Relaxed surfaces of V2Ge2C (P63/mmc)

Miller indices refer to the conventional cell with roughly a = 2.9 Å, c = 17.4 Å. A slab's termination, or an adsorbate's site, needn't be the most stable one. Unless it was free, the lattice is the bulk crystal's, which may come from another functional.

A (0001) slab (2 C, 4 Ge and 4 V atoms), relaxed in r2SCAN:
10
Lattice="3.0129 0 0 -1.5064 2.6092 0 0 0 28.8121" pbc="T T F"
Ge 0 1.739 7.019
V 1.506 0.87 9.179
C 0 0 10.229
V 0 1.739 11.317
Ge 1.506 0.87 13.193
Ge 1.506 0.87 15.619
V 0 1.739 17.495
C 0 0 18.583
V 1.506 0.87 19.633
Ge 0 1.739 21.793

A (1 0 -1 15) slab (22 C, 44 Ge and 44 V atoms), relaxed in r2SCAN with the first 57 atoms held:
110
Lattice="3.0129 0 0 1.5064 42.5447 0 0 0 28.8646" pbc="T T F"
Ge 3.013 11.781 11.542
V 1.506 16.521 11.57
V 1.506 37.393 11.741
C 1.506 18.541 11.875
V 3.013 42.234 12.009
V 1.506 20.562 12.179
Ge 3.013 25.301 12.207
Ge 1.506 3.629 12.378
Ge 3.013 31.053 12.395
C 3.013 38.613 12.386
Ge 1.506 9.381 12.565
V 3.013 14.12 12.593
V 3.013 34.992 12.764
C 3.013 16.141 12.898
V 1.506 39.834 13.032
V 3.013 18.161 13.202
Ge 1.506 22.901 13.23
Ge 3.013 1.228 13.401
Ge 1.506 28.653 13.418
C 1.506 36.213 13.409
Ge 3.013 6.981 13.588
V 1.506 11.72 13.616
V 1.506 32.592 13.787
C 1.506 13.74 13.921
V 3.013 37.433 14.055
V 1.506 15.761 14.225
Ge 3.013 20.5 14.253
Ge 3.013 26.253 14.441
C 3.013 33.813 14.432
Ge 3.013 41.372 14.424
Ge 1.506 4.58 14.611
V 3.013 9.319 14.639
V 3.013 30.192 14.81
C 3.013 11.34 14.944
V 1.506 35.033 15.078
V 3.013 13.361 15.248
Ge 1.506 18.1 15.276
Ge 1.506 38.972 15.447
Ge 1.506 23.852 15.464
C 1.506 31.412 15.455
Ge 3.013 2.18 15.634
V 1.506 6.919 15.662
V 1.506 27.791 15.833
C 1.506 8.94 15.967
V 3.013 32.633 16.101
V 1.506 10.96 16.271
Ge 3.013 15.699 16.299
Ge 3.013 21.452 16.487
C 3.013 29.012 16.478
Ge 3.013 36.572 16.47
V 3.013 4.519 16.685
Ge 3.013 42.324 16.657
V 3.013 25.391 16.856
C 3.013 6.539 16.99
V 1.506 30.232 17.124
V 3.013 8.56 17.294
Ge 1.506 13.299 17.322
Ge 3.013 0.299 7.223
Ge 3.013 21.1 7.348
V 1.506 25.214 7.517
Ge 3.013 40.589 7.935
Ge 1.506 18.916 8.116
V 3.013 23.444 8.49
V 1.506 1.923 8.745
C 3.013 25.532 8.722
Ge 1.506 38.084 9.137
C 3.013 3.206 9.229
Ge 3.013 16.402 9.345
V 1.506 21.222 9.583
V 1.506 42.121 9.732
C 1.506 23.185 9.859
V 1.506 4.261 10.044
Ge 1.506 14.139 10.107
V 1.506 25.197 10.052
Ge 3.013 35.723 10.121
C 1.506 0.792 10.356
V 3.013 18.885 10.539
V 3.013 39.772 10.706
C 3.013 20.888 10.871
V 3.013 2.029 11.004
Ge 1.506 33.402 11.013
Ge 1.506 27.682 11.119
V 3.013 22.909 11.197
Ge 3.013 5.953 11.285
C 1.506 40.976 11.369
C 1.506 26.651 17.494
Ge 1.506 19.125 17.579
V 1.506 2.166 17.716
Ge 1.506 40.253 17.65
V 1.506 23.052 17.854
Ge 1.506 34.228 17.864
C 1.506 4.229 17.982
V 3.013 27.852 18.156
V 1.506 6.231 18.312
C 3.013 24.287 18.507
Ge 3.013 11.03 18.704
Ge 3.013 31.893 18.738
V 3.013 20.821 18.816
C 3.013 1.817 19.044
V 1.506 25.504 19.128
V 3.013 3.902 19.316
Ge 1.506 8.793 19.525
C 1.506 21.876 19.631
Ge 1.506 29.548 19.731
V 3.013 23.157 20.118
V 1.506 2.079 20.286
Ge 3.013 6.207 20.581
Ge 3.013 27.035 20.926
Ge 1.506 4.236 21.614
Ge 1.506 24.782 21.636

A (1 0 -1 16) slab (22 C, 44 Ge and 44 V atoms), relaxed in r2SCAN with the first 59 atoms held:
110
Lattice="3.0129 0 0 0 44.9567 0 0 0 28.763" pbc="T T F"
C 0 1.342 11.639
C 0 23.821 11.639
Ge 0 31.379 11.802
V 0 20.192 11.934
V 0 3.356 11.989
Ge 1.506 8.093 12.125
Ge 0 37.126 12.12
V 1.506 25.026 12.312
V 1.506 41.863 12.256
Ge 1.506 13.84 12.443
C 1.506 21.398 12.607
C 1.506 43.876 12.607
Ge 1.506 28.956 12.77
V 1.506 17.769 12.902
V 1.506 0.933 12.957
Ge 0 5.67 13.093
Ge 1.506 34.703 13.088
V 0 39.44 13.224
V 0 22.603 13.28
Ge 0 11.417 13.411
C 0 18.975 13.575
C 0 41.453 13.575
Ge 0 26.533 13.738
V 0 15.346 13.87
V 0 43.466 13.925
Ge 1.506 3.247 14.061
Ge 0 32.28 14.057
V 1.506 20.18 14.248
V 1.506 37.017 14.193
Ge 1.506 8.994 14.379
C 1.506 16.552 14.543
C 1.506 39.03 14.543
Ge 1.506 24.11 14.706
V 1.506 12.923 14.838
V 1.506 41.043 14.893
Ge 0 0.824 15.029
Ge 1.506 29.857 15.025
V 0 17.757 15.216
V 0 34.594 15.161
Ge 0 6.571 15.347
C 0 14.129 15.511
C 0 36.607 15.511
Ge 0 21.687 15.675
V 0 10.5 15.806
V 0 38.62 15.861
Ge 0 27.434 15.993
Ge 1.506 43.358 15.997
V 1.506 32.171 16.129
V 1.506 15.334 16.184
Ge 1.506 4.148 16.315
C 1.506 11.706 16.479
C 1.506 34.184 16.479
Ge 1.506 19.264 16.643
V 1.506 8.077 16.774
V 1.506 36.197 16.829
Ge 1.506 25.011 16.961
Ge 0 40.935 16.965
V 0 29.748 17.097
V 0 12.911 17.152
Ge 1.506 3.968 7.17
V 0 8.102 7.431
Ge 0 25.799 7.543
Ge 0 1.747 7.952
Ge 1.506 23.515 8.192
V 1.506 6.308 8.358
C 1.506 8.391 8.644
Ge 1.506 44.262 8.96
V 1.506 27.393 9.111
Ge 0 20.961 9.349
V 0 4.066 9.407
C 0 28.668 9.631
C 0 6.023 9.724
V 0 8.028 9.966
V 0 24.999 10.027
Ge 0 41.85 9.994
V 1.506 1.723 10.324
Ge 1.506 18.567 10.268
V 1.506 29.705 10.473
C 1.506 3.711 10.69
C 1.506 26.194 10.684
Ge 1.506 39.559 10.741
V 1.506 22.614 10.954
V 1.506 5.72 11.057
Ge 0 10.497 11.088
Ge 0 16.238 11.115
V 0 27.408 11.349
V 0 44.275 11.296
Ge 0 1.797 17.355
C 0 9.322 17.44
C 0 31.83 17.41
V 0 5.716 17.719
V 0 33.83 17.795
Ge 0 16.878 17.989
V 1.506 10.508 18.13
Ge 1.506 38.618 18.3
C 1.506 6.936 18.399
C 1.506 29.383 18.417
V 1.506 3.464 18.63
V 1.506 31.462 18.735
Ge 1.506 14.532 18.807
V 0 8.138 19.048
Ge 0 36.381 19.065
C 0 4.5 19.469
Ge 0 12.165 19.743
V 0 29.624 19.666
V 1.506 5.77 19.984
Ge 1.506 33.73 20.057
Ge 1.506 9.628 20.88
Ge 0 31.743 21.046
Ge 0 7.361 21.539

A (1 0 -1 16) slab (22 C, 44 Ge and 44 V atoms), relaxed in r2SCAN with the first 59 atoms held:
110
Lattice="3.0129 0 0 0 44.9567 0 0 0 28.763" pbc="T T F"
C 0 1.342 11.639
C 0 23.821 11.639
Ge 0 31.379 11.802
V 0 20.192 11.934
V 0 3.356 11.989
Ge 1.506 8.093 12.125
Ge 0 37.126 12.12
V 1.506 25.026 12.312
V 1.506 41.863 12.256
Ge 1.506 13.84 12.443
C 1.506 21.398 12.607
C 1.506 43.876 12.607
Ge 1.506 28.956 12.77
V 1.506 17.769 12.902
V 1.506 0.933 12.957
Ge 0 5.67 13.093
Ge 1.506 34.703 13.088
V 0 39.44 13.224
V 0 22.603 13.28
Ge 0 11.417 13.411
C 0 18.975 13.575
C 0 41.453 13.575
Ge 0 26.533 13.738
V 0 15.346 13.87
V 0 43.466 13.925
Ge 1.506 3.247 14.061
Ge 0 32.28 14.057
V 1.506 20.18 14.248
V 1.506 37.017 14.193
Ge 1.506 8.994 14.379
C 1.506 16.552 14.543
C 1.506 39.03 14.543
Ge 1.506 24.11 14.706
V 1.506 12.923 14.838
V 1.506 41.043 14.893
Ge 0 0.824 15.029
Ge 1.506 29.857 15.025
V 0 17.757 15.216
V 0 34.594 15.161
Ge 0 6.571 15.347
C 0 14.129 15.511
C 0 36.607 15.511
Ge 0 21.687 15.675
V 0 10.5 15.806
V 0 38.62 15.861
Ge 0 27.434 15.993
Ge 1.506 43.358 15.997
V 1.506 32.171 16.129
V 1.506 15.334 16.184
Ge 1.506 4.148 16.315
C 1.506 11.706 16.479
C 1.506 34.184 16.479
Ge 1.506 19.264 16.643
V 1.506 8.077 16.774
V 1.506 36.197 16.829
Ge 1.506 25.011 16.961
Ge 0 40.935 16.965
V 0 29.748 17.097
V 0 12.911 17.152
Ge 1.506 4.02 7.175
Ge 0 25.806 7.55
Ge 0 1.862 7.954
Ge 1.506 23.524 8.194
V 1.506 6.343 8.451
C 1.506 8.197 8.729
Ge 1.506 44.141 9.007
V 1.506 27.395 9.12
V 0 4.087 9.428
Ge 0 20.961 9.354
C 0 28.667 9.642
C 0 6.08 9.702
V 0 8.093 9.889
V 0 25.003 10.033
Ge 0 41.856 9.987
V 1.506 1.712 10.305
Ge 1.506 18.567 10.269
V 1.506 29.706 10.481
C 1.506 3.711 10.693
C 1.506 26.197 10.692
Ge 1.506 39.532 10.76
V 1.506 22.614 10.956
V 1.506 5.739 11.057
Ge 0 10.49 11.086
Ge 0 16.227 11.116
V 0 44.276 11.308
V 0 27.413 11.365
Ge 0 1.797 17.355
C 0 9.324 17.44
C 0 31.79 17.431
V 0 5.716 17.719
V 0 33.797 17.823
Ge 0 16.892 17.99
V 1.506 27.432 18.029
V 1.506 10.509 18.132
C 1.506 6.935 18.399
C 1.506 29.389 18.407
Ge 1.506 38.493 18.365
V 1.506 3.462 18.631
V 1.506 31.369 18.705
Ge 1.506 14.531 18.803
V 0 8.137 19.047
Ge 0 36.249 19.056
C 0 4.499 19.469
V 0 28.987 19.602
Ge 0 12.176 19.744
V 1.506 5.77 19.984
Ge 1.506 33.546 20.249
Ge 1.506 9.623 20.881
Ge 0 31.201 20.917
Ge 0 7.361 21.54

A (1 0 -1 15) slab (22 C, 44 Ge and 44 V atoms), relaxed in r2SCAN with the first 57 atoms held:
110
Lattice="3.0129 0 0 1.5064 42.5447 0 0 0 28.8646" pbc="T T F"
Ge 3.013 11.781 11.542
V 1.506 16.521 11.57
V 1.506 37.393 11.741
C 1.506 18.541 11.875
V 3.013 42.234 12.009
V 1.506 20.562 12.179
Ge 3.013 25.301 12.207
Ge 1.506 3.629 12.378
Ge 3.013 31.053 12.395
C 3.013 38.613 12.386
Ge 1.506 9.381 12.565
V 3.013 14.12 12.593
V 3.013 34.992 12.764
C 3.013 16.141 12.898
V 1.506 39.834 13.032
V 3.013 18.161 13.202
Ge 1.506 22.901 13.23
Ge 3.013 1.228 13.401
Ge 1.506 28.653 13.418
C 1.506 36.213 13.409
Ge 3.013 6.981 13.588
V 1.506 11.72 13.616
V 1.506 32.592 13.787
C 1.506 13.74 13.921
V 3.013 37.433 14.055
V 1.506 15.761 14.225
Ge 3.013 20.5 14.253
Ge 3.013 26.253 14.441
C 3.013 33.813 14.432
Ge 3.013 41.372 14.424
Ge 1.506 4.58 14.611
V 3.013 9.319 14.639
V 3.013 30.192 14.81
C 3.013 11.34 14.944
V 1.506 35.033 15.078
V 3.013 13.361 15.248
Ge 1.506 18.1 15.276
Ge 1.506 38.972 15.447
Ge 1.506 23.852 15.464
C 1.506 31.412 15.455
Ge 3.013 2.18 15.634
V 1.506 6.919 15.662
V 1.506 27.791 15.833
C 1.506 8.94 15.967
V 3.013 32.633 16.101
V 1.506 10.96 16.271
Ge 3.013 15.699 16.299
Ge 3.013 21.452 16.487
C 3.013 29.012 16.478
Ge 3.013 36.572 16.47
V 3.013 4.519 16.685
Ge 3.013 42.324 16.657
V 3.013 25.391 16.856
C 3.013 6.539 16.99
V 1.506 30.232 17.124
V 3.013 8.56 17.294
Ge 1.506 13.299 17.322
Ge 3.013 0.301 7.229
Ge 3.013 21.123 7.352
Ge 3.013 40.589 7.933
Ge 1.506 18.993 8.158
V 3.013 23.471 8.577
V 1.506 1.924 8.746
C 3.013 25.332 8.81
Ge 1.506 38.084 9.142
C 3.013 3.205 9.234
Ge 3.013 16.338 9.346
V 1.506 21.236 9.603
V 1.506 42.121 9.736
C 1.506 23.236 9.833
V 1.506 4.26 10.048
V 1.506 25.253 9.972
Ge 1.506 14.093 10.146
Ge 3.013 35.72 10.124
C 1.506 0.793 10.357
V 3.013 18.878 10.529
V 3.013 39.774 10.71
C 3.013 20.89 10.875
V 3.013 2.028 11.01
Ge 1.506 33.386 11.019
Ge 1.506 27.671 11.116
V 3.013 22.926 11.195
Ge 3.013 5.956 11.285
C 1.506 40.974 11.372
C 1.506 26.651 17.493
V 1.506 2.157 17.646
Ge 1.506 19.126 17.579
Ge 1.506 40.102 17.702
Ge 1.506 34.234 17.849
V 1.506 23.052 17.855
C 1.506 4.191 17.993
V 3.013 27.852 18.156
V 1.506 6.199 18.34
C 3.013 24.287 18.507
Ge 3.013 31.904 18.741
V 1.506 42.448 18.703
Ge 3.013 10.892 18.782
V 3.013 20.82 18.817
C 3.013 1.852 18.988
V 1.506 25.504 19.128
V 3.013 3.804 19.274
Ge 1.506 8.658 19.516
C 1.506 21.875 19.632
Ge 1.506 29.544 19.727
V 3.013 23.157 20.118
V 1.506 1.44 20.196
Ge 3.013 6.018 20.782
Ge 3.013 27.035 20.93
Ge 1.506 3.686 21.486
Ge 1.506 24.782 21.636

A (1 0 -1 14) slab (20 C, 40 Ge and 40 V atoms), relaxed in r2SCAN with the first 65 atoms held:
100
Lattice="3.0129 0 0 0 40.1573 0 0 0 30.0534" pbc="T T F"
V 0 0.153 11.523
Ge 1.506 29.817 11.574
Ge 1.506 35.572 11.615
C 0 2.181 11.775
C 1.506 22.26 11.775
V 0 4.209 12.028
Ge 1.506 14.703 11.976
V 1.506 18.65 12.245
V 0 23.496 12.389
V 1.506 37.937 12.606
Ge 0 27.443 12.658
Ge 0 33.199 12.699
C 0 19.886 12.859
C 1.506 39.965 12.859
Ge 0 6.574 13.019
V 1.506 1.835 13.112
Ge 0 12.329 13.06
V 0 16.276 13.329
V 1.506 21.123 13.473
Ge 1.506 25.07 13.742
V 0 35.564 13.69
Ge 1.506 30.825 13.783
C 1.506 17.513 13.943
C 0 37.591 13.943
Ge 1.506 4.2 14.103
Ge 1.506 9.955 14.144
V 0 39.619 14.196
V 1.506 13.903 14.413
V 0 18.749 14.557
Ge 0 22.696 14.826
V 1.506 33.19 14.774
Ge 0 28.452 14.866
C 0 15.139 15.027
C 1.506 35.218 15.027
Ge 0 1.827 15.187
Ge 0 7.582 15.228
V 1.506 37.246 15.28
V 0 11.529 15.496
V 1.506 16.376 15.641
Ge 1.506 20.323 15.909
V 0 30.817 15.858
Ge 1.506 26.078 15.95
C 1.506 12.766 16.11
C 0 32.844 16.11
Ge 1.506 5.208 16.311
Ge 1.506 39.61 16.271
V 0 34.872 16.363
V 1.506 9.156 16.58
V 0 14.002 16.725
V 1.506 28.443 16.941
Ge 0 17.949 16.993
Ge 0 23.705 17.034
C 0 10.392 17.194
C 1.506 30.471 17.194
Ge 0 2.835 17.395
V 1.506 32.499 17.447
Ge 0 37.237 17.354
V 0 6.782 17.664
V 1.506 11.629 17.808
V 0 26.07 18.025
Ge 1.506 15.576 18.077
C 1.506 8.019 18.278
C 0 28.097 18.278
Ge 1.506 34.863 18.438
V 0 30.125 18.531
Ge 1.506 24.06 7.596
Ge 1.506 3.826 7.705
Ge 0 1.774 8.236
Ge 0 21.807 8.342
V 0 25.713 9.092
Ge 1.506 39.955 9.355
V 0 4.966 9.513
C 1.506 27.007 9.555
Ge 1.506 19.299 9.675
V 1.506 23.367 10.114
Ge 0 37.709 10.217
V 0 28.085 10.341
V 1.506 2.5 10.432
Ge 0 16.961 10.535
C 1.506 4.454 10.739
C 0 24.59 10.717
V 1.506 6.386 10.99
V 0 21.022 11.153
V 1.506 25.833 11.337
V 1.506 4.544 18.646
V 0 9.267 18.855
V 1.506 23.843 19.182
C 0 5.617 19.442
C 1.506 25.816 19.384
Ge 0 13.217 19.485
V 1.506 27.829 19.592
V 1.506 6.913 19.906
Ge 0 32.649 19.871
C 0 23.689 20.328
Ge 1.506 10.886 20.575
V 0 25.535 20.688
Ge 1.506 30.34 20.774
Ge 0 8.599 21.367
Ge 0 28.181 21.815
Ge 1.506 26.253 22.836

A (1 0 -1 13) slab (18 C, 36 Ge and 36 V atoms), relaxed in r2SCAN with the first 56 atoms held:
90
Lattice="3.0129 0 0 1.5064 37.7994 0 0 0 29.6523" pbc="T T F"
V 3.013 14.692 11.849
Ge 1.506 29.248 11.886
V 1.506 0.251 12.046
C 3.013 16.726 12.044
V 1.506 33.201 12.041
Ge 1.506 9.958 12.077
Ge 1.506 4.204 12.202
V 3.013 18.76 12.238
C 3.013 34.455 12.619
V 1.506 12.351 13
Ge 3.013 26.907 13.037
Ge 3.013 7.617 13.229
C 1.506 14.385 13.195
Ge 3.013 21.153 13.161
V 3.013 30.86 13.192
V 1.506 35.709 13.198
Ge 3.013 1.863 13.353
V 1.506 16.419 13.39
C 1.506 32.114 13.771
V 3.013 10.009 14.152
Ge 1.506 24.565 14.188
C 3.013 12.043 14.346
Ge 1.506 18.811 14.313
V 1.506 28.519 14.344
V 3.013 33.367 14.349
Ge 1.506 5.275 14.38
V 3.013 14.077 14.541
Ge 3.013 37.321 14.504
C 3.013 29.772 14.922
V 1.506 7.668 15.303
Ge 3.013 22.224 15.34
Ge 3.013 2.934 15.532
C 1.506 9.702 15.498
Ge 3.013 16.47 15.464
V 3.013 26.177 15.495
V 1.506 31.026 15.5
V 1.506 11.736 15.692
Ge 1.506 34.979 15.656
C 1.506 27.431 16.073
V 3.013 5.326 16.455
Ge 1.506 19.882 16.491
C 3.013 7.36 16.649
Ge 1.506 14.128 16.615
V 1.506 23.836 16.646
Ge 1.506 0.592 16.683
V 3.013 28.684 16.652
V 3.013 9.394 16.844
Ge 3.013 32.638 16.807
C 3.013 25.089 17.225
V 1.506 2.985 17.606
C 1.506 5.019 17.801
Ge 3.013 11.787 17.767
V 3.013 21.494 17.798
V 1.506 26.343 17.803
V 1.506 7.053 17.995
Ge 1.506 30.296 17.959
Ge 3.013 0.616 7.237
Ge 1.506 18.496 7.427
Ge 3.013 36.203 8.06
Ge 3.013 16.536 8.492
V 1.506 2.314 8.669
C 3.013 3.62 9.086
Ge 1.506 33.76 9.442
Ge 1.506 14.412 9.601
V 3.013 19.066 9.552
V 3.013 0.024 9.781
V 1.506 4.718 9.84
C 1.506 1.271 10.337
Ge 3.013 31.481 10.383
Ge 3.013 12.106 10.613
V 1.506 16.947 10.729
V 3.013 2.536 10.92
C 1.506 18.927 10.865
V 3.013 35.526 10.879
Ge 3.013 6.469 10.987
V 1.506 20.826 11.221
C 1.506 36.763 11.477
C 1.506 22.651 18.482
V 3.013 0.79 18.826
V 3.013 23.973 18.873
C 3.013 2.768 18.969
V 3.013 4.785 19.124
Ge 1.506 9.646 19.251
Ge 3.013 27.91 19.581
C 1.506 0.668 19.976
Ge 3.013 7.341 20.224
V 1.506 2.524 20.281
Ge 1.506 25.664 20.331
Ge 1.506 5.234 21.33
Ge 3.013 3.332 22.386

A (10-16) slab (12 C, 24 Ge and 24 V atoms), relaxed in r2SCAN with the first 37 atoms held:
60
Lattice="3.0129 0 0 0 22.8759 0 0 0 30.0212" pbc="T T F"
Ge 1.506 16.683 11.719
V 0 10.563 11.939
Ge 0 13.127 11.96
V 0 18.651 12.374
C 0 8.591 12.474
C 1.506 20.029 12.474
V 0 21.406 12.574
Ge 0 4.054 12.988
V 0 6.618 13.008
Ge 1.506 0.498 13.229
Ge 0 14.897 13.622
V 1.506 8.777 13.842
Ge 1.506 11.341 13.863
V 1.506 16.866 14.277
C 1.506 6.805 14.376
C 0 18.243 14.376
V 1.506 19.62 14.476
Ge 1.506 2.269 14.89
V 1.506 4.833 14.911
Ge 0 21.589 15.131
Ge 1.506 13.111 15.524
V 0 6.991 15.744
Ge 0 9.556 15.765
V 0 15.08 16.179
C 0 5.019 16.279
C 1.506 16.457 16.279
V 0 17.834 16.379
Ge 0 0.483 16.793
V 0 3.047 16.813
Ge 1.506 19.803 17.034
Ge 0 11.326 17.427
V 1.506 5.206 17.647
Ge 1.506 7.77 17.668
V 1.506 13.294 18.082
C 1.506 3.234 18.181
C 0 14.672 18.181
V 1.506 16.049 18.281
Ge 1.506 8.683 7.343
V 1.506 11.175 7.558
C 0 11.919 8.595
Ge 0 7.311 9.147
V 0 9.948 9.294
V 1.506 12.173 9.941
Ge 1.506 14.762 10.153
C 1.506 10.262 10.627
Ge 1.506 5.509 10.859
V 1.506 8.338 11.16
Ge 0 18.18 19.167
Ge 1.506 9.568 19.3
V 0 3.649 19.352
Ge 0 5.988 19.829
V 0 11.592 19.94
C 1.506 12.985 20.043
V 0 14.346 20.132
Ge 1.506 16.514 21.097
Ge 0 7.975 21.285
V 1.506 9.973 21.704
C 0 11.262 22.041
V 1.506 12.623 21.974
Ge 0 14.72 22.704
